Relaxed surfaces of GaAsSe (R-3m)

Miller indices refer to the conventional cell with roughly a = 3.7 Å, c = 36.8 Å. A slab's termination, or an adsorbate's site, needn't be the most stable one. Unless it was free, the lattice is the bulk crystal's, which may come from another functional.

A (0001) slab (2 As, 2 Ga and 2 Se atoms), relaxed in r2SCAN+rVV10 with the first 2 atoms held:
6
Lattice="3.702 0 0 -1.851 3.2061 0 0 0 23.2784" pbc="T T F"
Ga 1.851 1.069 10.576
Se 0 2.137 11.758
Se 0 0 6.971
Ga 1.851 1.069 8.152
As 1.851 1.069 14.974
As 0 0 16.31

A (0 1 -1 11) slab (10 As, 10 Ga and 10 Se atoms), relaxed in r2SCAN+rVV10:
30
Lattice="3.702 0 0 1.851 17.199 0 0 0 25.0138" pbc="T T F"
Se 3.702 10.534 6.976
Ga 1.851 12.085 7.378
As 3.702 3.365 7.452
Se 3.702 15.648 8.325
Ga 1.851 14.243 8.522
As 1.851 4.329 8.766
Se 1.851 8.129 9.299
Ga 3.702 9.723 9.376
As 1.851 1.95 9.527
Se 1.851 13.159 10.828
Ga 3.702 11.592 10.919
As 3.702 2.176 11.24
Se 3.702 5.917 11.712
Ga 1.851 7.515 11.706
As 1.851 16.937 11.66
Ga 1.851 9.352 13.308
Se 3.702 10.95 13.302
As 3.702 17.129 13.354
As 3.702 14.691 13.774
Ga 3.702 5.275 14.095
Se 1.851 3.708 14.186
As 1.851 14.917 15.487
Ga 3.702 7.145 15.637
Se 1.851 8.739 15.715
As 1.851 12.538 16.248
Ga 1.851 2.624 16.491
Se 3.702 1.219 16.689
Ga 1.851 4.782 17.636
As 3.702 13.502 17.562
Se 3.702 6.333 18.038

A (0 1 -1 11) slab (10 As, 10 Ga and 10 Se atoms), relaxed in r2SCAN+rVV10:
30
Lattice="3.702 0 0 1.851 17.199 0 0 0 25.0138" pbc="T T F"
Se 3.702 10.578 6.99
As 3.702 3.443 7.421
Ga 1.851 12.121 7.423
Se 3.702 15.67 8.38
Ga 1.851 14.265 8.595
As 1.851 4.344 8.774
Se 1.851 8.163 9.299
Ga 3.702 9.756 9.391
As 1.851 1.948 9.475
Se 1.851 13.184 10.895
Ga 3.702 11.613 10.954
As 3.702 2.158 11.191
Se 3.702 5.925 11.687
Ga 1.851 7.523 11.699
As 1.851 16.936 11.659
Ga 1.851 9.344 13.315
Se 3.702 10.942 13.326
As 3.702 17.13 13.354
As 3.702 14.709 13.823
Se 1.851 3.684 14.119
Ga 3.702 5.254 14.06
As 1.851 14.919 15.538
Ga 3.702 7.111 15.623
Se 1.851 8.704 15.715
As 1.851 12.523 16.24
Ga 1.851 2.602 16.419
Se 3.702 1.197 16.633
Ga 1.851 4.746 17.591
As 3.702 13.424 17.593
Se 3.702 6.289 18.024

A (1 0 -1 16) slab (12 As, 12 Ga and 12 Se atoms), relaxed in r2SCAN+rVV10 with the first 18 atoms held:
36
Lattice="3.702 0 0 0 21.2129 0 0 0 28.552" pbc="T T F"
Se 0 7.736 12.095
As 0 2.387 12.157
Ga 0 10.158 12.407
Ga 1.851 14.177 12.35
As 1.851 0.736 12.6
Se 1.851 16.6 12.662
Se 1.851 10.32 13.992
As 1.851 4.971 14.055
Ga 0 16.762 14.248
Ga 1.851 12.743 14.304
As 0 3.32 14.497
Se 0 19.184 14.56
Se 0 12.904 15.89
As 0 7.555 15.952
Ga 1.851 19.346 16.145
Ga 0 15.327 16.202
As 1.851 5.905 16.395
Se 1.851 0.556 16.457
Se 0 8.293 6.858
Ga 1.851 8.8 8.174
Se 1.851 11.249 8.833
Ga 0 11.507 10.384
As 1.851 20.753 10.437
Ga 1.851 7.941 10.481
As 0 19.23 10.696
Se 0 13.946 10.767
As 1.851 10.036 17.658
Se 1.851 15.545 17.788
Ga 0 0.341 18.067
Ga 1.851 17.991 18.169
As 0 8.457 18.259
As 0 12.855 19.577
Se 0 18.243 19.721
As 1.851 11.332 19.772
Ga 0 20.694 20.374
Se 1.851 21.207 21.687

A (01-15) slab (10 As, 10 Ga and 10 Se atoms), relaxed in r2SCAN+rVV10:
30
Lattice="3.702 0 0 1.851 13.6442 0 0 0 27.2457" pbc="T T F"
As 3.702 5.718 7.147
Se 3.702 1.831 7.439
Ga 3.702 11.755 7.609
Se 1.851 10.156 7.711
Ga 1.851 0.522 8.011
As 1.851 5.993 8.642
As 1.851 3.957 10.062
Ga 1.851 10.096 10.243
Se 1.851 0.173 10.543
Se 3.702 8.557 10.672
Ga 1.851 12.356 11.131
As 3.702 4.734 11.55
As 3.702 2.649 12.88
Ga 3.702 8.757 13.146
Se 1.851 12.512 13.59
Se 1.851 7.243 13.655
Ga 3.702 10.998 14.1
As 1.851 3.462 14.365
As 1.851 1.377 15.695
Ga 1.851 7.399 16.115
Se 3.702 11.198 16.574
Se 3.702 5.938 16.702
Ga 1.851 9.659 17.003
As 3.702 2.153 17.184
As 3.702 0.118 18.604
Ga 3.702 5.589 19.235
Se 1.851 9.599 19.534
Ga 3.702 8 19.636
Se 1.851 4.28 19.807
As 1.851 0.393 20.099

A (01-15) slab (10 As, 10 Ga and 10 Se atoms), relaxed in r2SCAN+rVV10:
30
Lattice="3.702 0 0 1.851 13.6442 0 0 0 27.2457" pbc="T T F"
As 3.702 5.622 7.127
Se 3.702 1.827 7.421
Ga 3.702 11.754 7.603
Se 1.851 10.156 7.714
Ga 1.851 0.52 8
As 1.851 5.959 8.62
As 1.851 3.933 10.059
Ga 1.851 10.09 10.244
Se 1.851 0.168 10.534
Se 3.702 8.553 10.673
Ga 1.851 12.352 11.126
As 3.702 4.725 11.54
As 3.702 2.646 12.882
Ga 3.702 8.755 13.148
Se 1.851 12.514 13.585
Se 1.851 7.241 13.66
Ga 3.702 10.999 14.097
As 1.851 3.465 14.363
As 1.851 1.386 15.706
Ga 1.851 7.403 16.119
Se 3.702 11.202 16.572
Se 3.702 5.943 16.712
Ga 1.851 9.665 17.001
As 3.702 2.178 17.187
As 3.702 0.152 18.626
Ga 3.702 5.591 19.246
Se 1.851 9.599 19.531
Ga 3.702 8.001 19.643
Se 1.851 4.284 19.824
As 1.851 0.489 20.119
